Relaxed structures from a DFT study of a Si dangling bond (backed by two Si and one Ge, a centre of the Pb family) near the interface of SiO2 on Si0.75Ge0.25(001) strained to Si

They can include metastable forms and reference structures, such as a clean host or a free molecule. Learned potentials proposed many of the starting structures, and made any amorphous part.

A reaction's end (Ge20H7O69Si113, charge +1), relaxed in r2SCAN:
209
Lattice="10.8886 0 0 0 10.8886 0 0.5327 0.1803 30.2467" pbc="T T T"
O 8.335 2.716 0.246
O 2.822 8.202 0.15
Si 4.41 4.12 0.628
Si 1.663 7.107 0.584
Si 3.943 9.325 0.621
Si 1.286 1.287 0.704
Si 7.458 7.382 0.75
Si 9.148 9.107 0.736
Si 7.258 1.571 0.754
Si 9.45 3.786 0.829
Si 2.818 5.42 1.835
Si 5.588 8.208 1.933
Si 2.833 0.046 1.961
Si 5.69 2.774 2.045
Si 8.326 5.53 1.959
Si 0.102 8.207 1.956
Si 8.298 10.854 2.085
Si 0.055 2.617 2.172
Si 4.21 6.78 3.246
Si 4.222 1.409 3.314
Si 1.509 4.079 3.31
Si 1.476 9.558 3.331
Si 7.006 4.155 3.388
Si 9.707 6.812 3.365
Si 6.859 9.556 3.397
Si 9.62 1.282 3.508
Si 2.877 8.177 4.639
Si 2.884 2.766 4.699
Ge 0.145 5.416 4.748
Ge 5.538 5.45 4.731
Si 8.303 8.192 4.699
Si 8.318 2.76 4.768
Ge 0.128 10.823 4.828
Ge 5.513 10.915 4.776
Ge 1.526 1.397 6.133
Si 4.197 4.084 6.146
Ge 1.542 6.84 6.115
Ge 6.951 6.843 6.13
Si 4.161 9.503 6.126
Ge 6.935 1.415 6.162
Si 9.669 4.063 6.167
Si 9.613 9.483 6.181
Si 0.133 2.725 7.54
Si 5.555 2.762 7.538
Si 8.307 5.432 7.507
Si 2.874 5.454 7.527
Si 5.55 8.197 7.512
Si 11.009 8.156 7.517
Si 2.85 10.876 7.515
Si 8.293 10.892 7.536
Si 4.188 1.384 8.855
Si 9.64 1.378 8.901
Si 1.52 4.07 8.874
Si 6.954 4.089 8.891
Si 4.213 6.835 8.896
Si 9.655 6.795 8.865
Si 1.483 9.518 8.872
Si 6.917 9.536 8.885
Ge 10.998 5.393 10.248
Si 8.298 8.161 10.207
Si 2.894 2.748 10.253
Si 8.306 2.752 10.284
Ge 5.577 5.445 10.281
Si 2.855 8.204 10.26
Ge 5.522 10.915 10.259
Ge 10.994 10.861 10.274
Ge 1.518 1.392 11.646
Ge 1.533 6.766 11.64
Si 9.6 9.477 11.627
Ge 6.896 1.416 11.688
Si 4.231 4.067 11.685
Si 9.652 4.078 11.703
Ge 6.98 6.836 11.691
Si 4.163 9.566 11.681
Si 11.057 2.746 13.038
Si 10.925 8.063 12.961
Si 5.565 8.241 12.998
Si 8.211 10.807 12.974
Si 2.874 0.09 13.112
Si 2.921 5.423 13.063
Si 8.333 5.444 13.107
Si 5.558 2.792 13.153
Si 1.599 9.289 14.142
Si 9.566 1.338 14.193
Si 1.562 4.067 14.422
Si 4.304 6.858 14.36
Si 6.876 9.535 14.442
Si 6.986 4.136 14.525
Si 9.651 6.809 14.517
Si 4.201 1.452 14.562
H 0.435 9.602 15.245
Si 8.369 2.639 15.735
Si 2.856 8.12 15.705
Si 10.654 10.914 15.747
Ge 11.077 5.402 15.829
Si 8.263 8.228 15.827
Ge 5.78 5.736 15.87
Ge 5.554 10.923 15.899
Si 3.047 2.994 15.953
O 1.043 0.851 16.302
Si 10.089 3.599 17.009
Si 4.194 4.635 17.119
Si 1.78 6.583 17.124
Si 3.947 9.618 17.095
Si 7.225 1.175 17.182
Si 9.285 9.764 17.222
O 2.354 2.571 17.438
Si 0.84 1.991 17.47
Ge 6.932 7.185 17.53
O 2.993 5.624 17.664
H 2.983 10.524 17.776
O 8.221 10.887 17.761
O 6.721 2.06 18.444
H 9.654 3.956 18.371
O 4.981 4.05 18.412
O 1.073 7.284 18.408
O 9.934 8.991 18.5
Si 5.32 8.576 18.63
O 0.336 1.187 18.775
Si 6.286 3.45 19.148
O 7.539 4.49 19.159
O 9.596 6.419 19.2
Si 10.619 7.688 19.21
Si 8.014 6.035 19.412
O 5.895 9.88 19.456
O 4.737 7.541 19.763
Si 10.938 1.234 20.373
O 5.839 3.137 20.646
O 9.345 1.173 20.715
O 11.056 8.14 20.692
O 0.682 2.616 20.88
O 4.654 0.809 21.045
O 7.758 6.341 20.992
Si 5.635 10.421 20.972
O 0.722 10.779 20.992
O 3.256 2.983 21.267
Si 4.554 7.674 21.38
Si 4.713 2.361 21.507
O 1.586 4.983 21.631
O 7.054 10.884 21.556
O 3.029 7.28 21.731
Si 10.952 9.447 21.651
Si 1.775 3.364 21.804
O 4.936 9.201 21.786
Si 8.602 0.262 21.851
O 9.372 9.726 21.893
O 5.516 6.665 22.181
Si 7.013 6.119 22.428
Si 2.327 6.081 22.564
O 6.999 4.56 22.879
O 5.215 2.54 23.034
O 0.809 9.169 23.044
O 8.726 1.002 23.271
O 1.488 2.84 23.299
O 3.477 5.253 23.346
O 7.677 6.989 23.617
O 1.34 6.691 23.677
Si 6.215 3.519 23.86
H 1.936 3.238 24.053
Si 0.661 8.056 24.208
O 10.006 7.746 24.464
Si 8.095 1.222 24.737
O 7.216 2.582 24.709
O 5.35 4.397 24.908
Si 3.919 5.135 24.889
Si 8.575 7.23 24.945
O 7.194 10.809 25.138
O 2.752 4.211 25.541
O 4.03 6.595 25.559
O 1.333 8.589 25.557
O 8.718 5.82 25.746
O 9.333 1.435 25.752
O 7.966 8.38 25.917
O 5.445 8.839 25.939
H 2.803 10.595 26.046
Si 6.887 9.569 26.148
O 0.759 2.703 26.386
Si 4.544 7.68 26.649
Si 2.139 9.445 26.668
Si 2.035 3.579 26.845
Si 10.159 2.246 26.873
O 9.354 3.618 27.214
Si 8.967 5.197 27.221
O 3.26 8.429 27.294
O 3.114 2.629 27.578
O 6.928 10.201 27.645
O 5.281 4.171 27.652
O 1.632 4.801 27.811
O 5.405 6.851 27.755
O 1.106 9.985 27.793
O 10.18 6.042 27.918
O 5.374 1.465 27.965
O 10.353 1.211 28.111
O 7.603 5.37 28.063
Si 4.567 2.835 28.248
Si 6.019 5.462 28.326
Si 6.157 0.252 28.712
Si 0.581 5.551 28.777
Si 11.023 10.787 28.804
O 9.914 9.76 29.406
O 1.38 6.758 29.499
O 5.106 10.215 29.532
H 7.707 7.328 29.562
O 7.225 0.952 29.696
O 4.422 3.127 29.839
O 10.924 4.479 29.849
O 5.762 5.383 29.934
H 2.342 2.41 29.96
O 0.947 0.353 30.123

A reaction's end (Ge20H7O69Si113, charge +1), relaxed in r2SCAN:
209
Lattice="10.8886 0 0 0 10.8886 0 0.5327 0.1803 30.2467" pbc="T T T"
O 2.822 8.209 0.143
O 8.337 2.721 0.236
Si 4.405 4.128 0.622
Si 1.663 7.115 0.578
Si 3.943 9.332 0.613
Si 1.286 1.291 0.695
Si 7.258 1.578 0.744
Si 7.458 7.388 0.742
Si 9.147 9.113 0.73
Si 9.452 3.792 0.819
Si 2.818 5.429 1.831
Si 8.329 5.536 1.949
Si 0.102 8.216 1.949
Si 5.588 8.215 1.925
Si 2.834 0.052 1.954
Si 5.69 2.782 2.035
Si 8.299 10.861 2.077
Si 0.058 2.624 2.163
Si 4.211 6.787 3.239
Si 4.224 1.415 3.305
Si 1.51 4.085 3.302
Si 1.478 9.565 3.323
Si 7.008 4.162 3.377
Si 9.708 6.817 3.356
Si 6.861 9.563 3.388
Si 9.623 1.289 3.498
Si 2.879 8.184 4.634
Si 2.886 2.773 4.691
Ge 0.148 5.423 4.741
Ge 5.543 5.459 4.722
Si 8.307 8.199 4.69
Ge 5.517 0.034 4.768
Si 8.321 2.768 4.76
Ge 0.133 10.832 4.821
Ge 1.531 1.405 6.128
Si 4.201 4.091 6.135
Ge 1.544 6.845 6.108
Ge 6.954 6.851 6.122
Si 4.165 9.511 6.117
Ge 6.94 1.42 6.153
Si 9.673 4.07 6.157
Si 9.62 9.489 6.17
Si 0.138 2.735 7.536
Si 5.558 2.768 7.528
Si 8.313 5.441 7.499
Si 2.878 5.457 7.52
Si 5.554 8.204 7.506
Si 11.013 8.165 7.512
Si 2.857 10.883 7.51
Si 8.302 10.898 7.525
Si 4.199 1.391 8.849
Si 9.65 1.381 8.894
Si 1.524 4.077 8.871
Si 6.963 4.093 8.876
Si 4.214 6.84 8.886
Si 9.662 6.799 8.86
Si 1.49 9.523 8.864
Si 6.928 9.544 8.871
Si 2.893 2.746 10.25
Si 8.305 8.172 10.202
Ge 5.542 10.922 10.249
Si 8.315 2.76 10.272
Ge 5.582 5.446 10.268
Ge 11.011 5.409 10.251
Si 2.859 8.207 10.255
Ge 11.009 10.87 10.273
Si 9.616 9.476 11.621
Ge 1.539 1.385 11.658
Ge 6.912 1.427 11.681
Si 4.236 4.072 11.67
Si 9.667 4.074 11.689
Ge 1.524 6.793 11.65
Ge 6.989 6.832 11.674
Si 4.175 9.581 11.652
Si 11.053 2.732 13.039
Si 2.917 5.428 13.046
Si 10.944 8.099 12.99
Si 5.561 8.25 12.974
Si 8.263 10.846 12.964
Si 5.555 2.79 13.141
Si 8.342 5.44 13.089
Si 2.869 10.912 13.109
Si 9.639 1.3 14.254
Si 4.294 6.872 14.335
Si 1.422 9.448 14.278
Si 1.567 4.064 14.403
Si 6.917 9.526 14.376
Si 4.181 1.437 14.525
Si 6.989 4.136 14.494
Si 9.656 6.802 14.493
Si 10.922 10.748 15.593
Si 8.396 2.66 15.7
Si 2.771 8.127 15.669
Ge 11.096 5.408 15.821
Ge 5.772 5.74 15.833
Si 8.278 8.235 15.798
Si 3.04 2.978 15.941
Ge 5.625 10.965 15.866
O 1.127 0.824 16.349
Si 4.179 9.437 16.889
Si 10.105 3.6 16.987
Si 4.215 4.607 17.085
Si 1.809 6.563 17.145
Si 9.429 9.762 17.091
Si 7.332 1.182 17.165
O 2.346 2.611 17.441
Si 0.843 1.978 17.459
Ge 6.949 7.178 17.478
O 3.037 5.609 17.658
O 8.385 10.912 17.654
O 5.031 3.986 18.344
H 9.682 3.964 18.353
O 10.009 8.975 18.404
O 6.813 2.021 18.458
O 1.111 7.219 18.457
Si 5.362 8.59 18.654
O 0.331 1.215 18.787
Si 6.326 3.419 19.118
O 7.556 4.489 19.14
O 9.586 6.441 19.185
Si 10.635 7.693 19.183
Si 8.015 6.035 19.4
H 2.644 9.338 19.468
O 5.92 9.902 19.458
O 4.766 7.556 19.769
H 2.65 10.007 19.796
Si 10.905 1.282 20.374
O 5.844 3.134 20.613
O 9.31 1.224 20.709
O 11.032 8.18 20.668
O 0.653 2.662 20.882
O 4.619 0.828 21.012
O 7.74 6.347 20.973
Si 5.623 10.458 20.968
O 0.673 10.833 21.022
O 3.246 3.02 21.221
Si 4.562 7.701 21.388
Si 4.696 2.385 21.47
O 1.581 5.017 21.622
Si 10.907 9.477 21.635
O 7.02 10.956 21.57
O 3.036 7.305 21.72
Si 8.58 0.299 21.841
Si 1.77 3.397 21.785
O 4.936 9.232 21.782
O 9.321 9.747 21.85
O 5.523 6.702 22.2
Si 7.016 6.131 22.421
Si 2.326 6.11 22.555
O 6.985 4.57 22.863
O 5.19 2.563 23.001
O 0.756 9.193 23.029
O 8.739 1.007 23.273
O 1.513 2.861 23.28
O 3.473 5.278 23.337
O 7.712 6.989 23.599
O 1.341 6.727 23.665
Si 6.197 3.526 23.837
H 1.964 3.258 24.034
Si 0.658 8.088 24.202
O 10.017 7.757 24.508
Si 8.086 1.229 24.729
O 7.194 2.58 24.681
O 5.34 4.401 24.893
Si 3.912 5.147 24.88
Si 8.577 7.233 24.948
O 7.187 10.813 25.125
O 2.743 4.219 25.525
O 1.363 8.643 25.523
O 4.025 6.601 25.559
O 8.707 5.823 25.747
O 9.312 1.453 25.755
O 7.947 8.38 25.909
O 5.431 8.851 25.932
Si 6.876 9.576 26.139
H 2.831 10.629 26.083
O 0.751 2.71 26.377
Si 4.538 7.689 26.647
Si 2.15 9.47 26.668
Si 2.027 3.589 26.832
Si 10.152 2.256 26.871
O 9.352 3.628 27.22
Si 8.962 5.206 27.224
O 3.253 8.434 27.294
O 3.109 2.643 27.565
O 5.277 4.184 27.645
O 6.921 10.213 27.634
O 1.625 4.815 27.794
O 5.404 6.864 27.751
O 1.099 9.991 27.785
O 10.174 6.054 27.918
O 5.368 1.477 27.959
O 10.35 1.217 28.106
O 7.598 5.378 28.065
Si 4.561 2.847 28.24
Si 6.014 5.473 28.323
Si 6.152 0.263 28.704
Si 0.579 5.56 28.769
Si 11.018 10.793 28.798
O 9.909 9.765 29.399
O 1.381 6.764 29.492
O 5.104 10.223 29.523
H 7.707 7.338 29.554
O 7.224 0.961 29.686
O 4.413 3.139 29.83
O 10.927 4.482 29.838
H 2.339 2.409 29.945
O 5.754 5.394 29.93
O 0.943 0.357 30.118

A reaction's end (Ge20H7O69Si113, charge +1), relaxed in HSE06:
209
Lattice="10.8886 0 0 0 10.8886 0 0.5327 0.1803 30.2467" pbc="T T T"
O 2.826 8.189 0.181
O 8.329 2.71 0.275
Si 4.415 4.118 0.642
Si 1.67 7.092 0.61
Si 3.943 9.313 0.647
Si 1.286 1.271 0.715
Si 7.255 1.563 0.773
Si 7.464 7.375 0.778
Si 9.155 9.102 0.757
Si 9.448 3.774 0.856
Si 2.829 5.416 1.858
Si 2.823 0.029 1.979
Si 8.327 5.521 1.98
Si 0.103 8.195 1.972
Si 5.59 8.2 1.952
Si 5.685 2.765 2.057
Si 8.298 10.847 2.1
Si 0.056 2.599 2.185
Si 4.213 1.403 3.321
Si 1.51 4.068 3.315
Si 4.211 6.777 3.264
Si 1.472 9.546 3.347
Si 7.001 4.148 3.398
Si 9.704 6.806 3.378
Si 6.858 9.55 3.407
Si 9.616 1.275 3.522
Si 2.881 2.761 4.706
Ge 5.537 5.445 4.742
Si 2.875 8.171 4.65
Si 8.301 8.189 4.704
Si 8.315 2.757 4.773
Ge 0.146 5.408 4.752
Ge 0.126 10.816 4.839
Ge 5.509 10.912 4.78
Ge 1.52 1.397 6.141
Ge 1.537 6.834 6.121
Ge 6.946 6.842 6.137
Si 4.154 9.502 6.13
Ge 6.93 1.412 6.164
Si 4.191 4.08 6.15
Si 9.664 4.061 6.169
Si 9.608 9.477 6.186
Si 11.014 2.729 7.544
Si 5.549 2.761 7.536
Si 2.869 5.448 7.529
Si 8.306 5.432 7.507
Si 5.541 8.198 7.513
Si 11.002 8.153 7.517
Si 2.846 10.874 7.517
Si 8.291 10.889 7.532
Si 4.184 1.386 8.85
Si 9.633 1.377 8.897
Si 1.511 4.073 8.877
Si 6.95 4.088 8.88
Si 4.199 6.838 8.89
Si 9.649 6.794 8.865
Si 1.476 9.515 8.865
Si 6.914 9.539 8.874
Si 2.882 2.743 10.244
Si 8.29 8.167 10.194
Ge 5.523 10.916 10.246
Si 8.299 2.756 10.272
Ge 5.571 5.447 10.262
Ge 11.001 5.408 10.254
Si 2.841 8.202 10.254
Ge 10.992 10.864 10.266
Ge 1.525 1.379 11.646
Si 9.593 9.476 11.612
Si 4.155 9.575 11.649
Ge 6.886 1.426 11.678
Si 4.211 4.081 11.661
Si 9.649 4.074 11.686
Ge 1.505 6.798 11.661
Ge 6.971 6.837 11.671
Si 8.238 10.84 12.949
Si 11.036 2.727 13.016
Si 2.906 5.433 13.046
Si 10.915 8.11 12.986
Si 5.533 8.237 12.959
Si 5.536 2.808 13.126
Si 8.326 5.443 13.074
Si 2.84 10.899 13.094
Si 9.619 1.296 14.225
Si 4.276 6.875 14.347
Si 1.388 9.454 14.284
Si 1.543 4.06 14.381
Si 6.902 9.499 14.366
Si 4.119 1.471 14.495
Si 6.966 4.155 14.482
Si 9.62 6.817 14.483
Si 8.411 2.697 15.647
Si 2.743 8.111 15.62
Si 10.89 10.77 15.58
Ge 5.765 0.253 15.688
Ge 11.066 5.411 15.773
Ge 5.766 5.75 15.838
Si 8.251 8.233 15.808
Si 3 2.997 15.936
O 1.068 0.881 16.319
H 4.771 10.366 16.835
Si 10.088 3.631 16.969
Si 4.196 4.614 17.072
Si 1.772 6.548 17.097
Si 9.411 9.772 17.08
Si 7.388 1.25 17.152
Si 3.645 9.351 17.317
O 2.315 2.626 17.431
Si 0.809 2.012 17.451
Ge 6.919 7.191 17.502
O 3.012 5.621 17.624
O 8.376 10.936 17.637
H 2.723 10.307 17.978
O 5.008 3.996 18.333
H 9.609 4.013 18.308
O 6.809 2.061 18.424
O 1.075 7.226 18.397
O 9.981 8.976 18.387
Si 5.304 8.492 18.692
O 11.195 1.249 18.777
Si 6.306 3.443 19.109
O 7.532 4.51 19.143
O 9.569 6.451 19.2
Si 10.62 7.696 19.159
Si 7.995 6.054 19.41
O 5.819 9.87 19.423
O 4.846 7.457 19.865
Si 10.926 1.28 20.371
O 5.83 3.129 20.595
O 11.063 8.185 20.626
O 9.339 1.222 20.731
O 0.679 2.651 20.89
Si 5.614 10.435 20.943
O 4.635 0.819 21.019
O 7.721 6.343 20.987
O 0.707 10.816 20.97
O 3.255 3.006 21.255
Si 4.707 2.373 21.475
Si 4.601 7.676 21.463
O 7.048 10.9 21.478
Si 10.937 9.473 21.601
O 1.594 5.005 21.653
Si 8.587 0.271 21.822
Si 1.78 3.386 21.808
O 3.07 7.285 21.768
O 4.941 9.227 21.79
O 9.354 9.736 21.823
O 5.565 6.729 22.326
Si 7.057 6.13 22.462
Si 2.333 6.099 22.588
O 7.004 4.569 22.895
O 5.226 2.549 22.992
O 0.774 9.185 22.996
O 8.691 0.951 23.268
O 1.506 2.846 23.298
O 3.466 5.262 23.374
O 7.816 6.971 23.608
O 1.339 6.734 23.677
Si 6.212 3.512 23.848
H 1.941 3.245 24.056
Si 0.694 8.117 24.202
O 10.066 7.813 24.583
Si 8.082 1.206 24.736
O 7.204 2.562 24.686
O 5.336 4.363 24.905
Si 3.917 5.121 24.91
Si 8.632 7.244 24.98
O 7.185 10.805 25.168
O 1.451 8.711 25.473
O 2.744 4.204 25.556
O 4.047 6.57 25.588
O 9.33 1.447 25.729
O 8.765 5.834 25.773
O 7.953 8.375 25.922
O 5.44 8.825 25.965
Si 6.878 9.561 26.171
H 2.891 10.658 26.188
O 0.764 2.684 26.396
Si 4.546 7.662 26.675
Si 2.183 9.477 26.691
Si 10.157 2.233 26.866
Si 2.032 3.566 26.859
O 9.365 3.61 27.215
Si 8.983 5.188 27.241
O 3.256 8.406 27.308
O 3.119 2.628 27.59
O 5.295 4.157 27.668
O 6.913 10.193 27.666
O 1.62 4.779 27.828
O 5.406 6.835 27.779
O 1.087 9.954 27.783
O 5.366 1.457 27.999
O 10.184 6.024 27.962
O 10.338 1.178 28.086
O 7.607 5.361 28.061
Si 4.568 2.833 28.267
Si 6.029 5.449 28.341
Si 6.152 0.244 28.74
Si 0.587 5.529 28.81
Si 11.02 10.771 28.798
O 9.922 9.752 29.429
O 1.397 6.725 29.53
H 7.717 7.316 29.592
O 5.11 10.209 29.565
O 7.222 0.945 29.717
O 4.41 3.14 29.85
O 10.929 4.462 29.882
O 5.779 5.368 29.947
H 2.373 2.403 30.001
O 0.959 0.363 30.094
